Relaxed structures: Fm-3m NaI(100) on P-4m2 HgCdTe2(001) [zincblende (100)]

2 cells of NaI(100) on 2 of HgCdTe2(001), with [010] along [110]; the film is strained by +2.1% and +2.1% in the plane and −0.7% along its normal. The learned potential PET-MAD placed the film on the substrate, for up to three pairs of terminations. DFT then relaxed up to 6 Å on each side of the interface, with the rest of the substrate held and the rest of the film rigid, and the same atoms of each slab alone.

The interface (8 Cd, 8 Hg, 12 I, 12 Na and 16 Te atoms), relaxed in r2SCAN+rVV10:
56
Lattice="4.6089 4.6089 0 -4.6089 4.6089 0 0 0 56" pbc="T T F"
Hg 0.001 0.001 6.933
Te 0.002 6.585 7.04
Te -0.002 2.632 7.051
Cd -2.3 6.905 8.742
Cd 2.303 6.905 8.744
Te -2.317 4.601 10.376
Te 2.315 4.601 10.377
Hg 0 0 12.023
Hg 0 4.609 12.023
Te 0 2.304 13.669
Te 0 6.913 13.669
Cd -2.305 2.304 15.301
Cd 2.305 2.304 15.301
Te -2.304 4.609 16.933
Te 2.304 4.609 16.933
Hg 0 0 18.579
Hg 0 4.609 18.579
Te 0 2.304 20.224
Te 0 6.913 20.224
Cd -2.305 2.304 21.856
Cd 2.305 2.304 21.856
Te -2.304 4.609 23.488
Te 2.304 4.609 23.488
Hg 0 0 25.134
Hg 0 4.609 25.134
Te -0.008 2.319 26.766
Te -0.008 6.897 26.765
Cd 2.297 2.303 28.405
Cd 2.295 6.91 28.405
Te -2.648 4.607 30.055
Te 2.625 4.606 30.058
Hg -0.012 4.603 30.38
I -0.025 2.39 33.172
I -0.025 6.827 33.173
Na -2.441 4.606 33.29
Na 2.386 4.606 33.292
Na -0.031 2.34 36.364
I -2.363 4.612 36.4
I 2.3 4.612 36.401
Na -0.032 6.882 36.364
I -0.036 2.309 39.56
Na -2.34 4.613 39.56
Na 2.269 4.613 39.56
I -0.036 6.918 39.56
Na -0.036 2.309 42.728
I -2.34 4.613 42.728
I 2.269 4.613 42.728
Na -0.036 6.918 42.728
I -0.034 2.31 45.863
Na -2.325 4.619 45.924
Na 2.284 4.619 45.924
I -0.034 6.919 45.863
Na -0.028 2.308 48.946
Na -0.028 6.917 48.946
I -2.335 4.611 49.106
I 2.274 4.611 49.106

The strained slab of Fm-3m NaI(100) alone (12 I and 12 Na atoms), relaxed in r2SCAN+rVV10:
24
Lattice="4.6089 4.6089 0 -4.6089 4.6089 0 0 0 30.24" pbc="T T F"
I -0.038 2.309 7.158
I -0.038 6.918 7.158
Na -2.341 4.613 7.318
Na 2.268 4.613 7.318
Na -0.039 2.31 10.341
Na -0.039 6.919 10.341
I -2.345 4.617 10.402
I 2.264 4.617 10.402
I -0.041 2.312 13.536
Na -2.346 4.616 13.536
Na 2.263 4.616 13.536
I -0.041 6.921 13.536
Na -0.041 2.312 16.704
I -2.346 4.616 16.704
I 2.263 4.616 16.704
Na -0.041 6.921 16.704
I -0.04 2.313 19.839
I -0.04 6.922 19.839
Na -2.331 4.622 19.9
Na 2.278 4.622 19.9
Na -0.034 2.312 22.922
Na -0.034 6.92 22.922
I -2.341 4.614 23.083
I 2.268 4.614 23.083
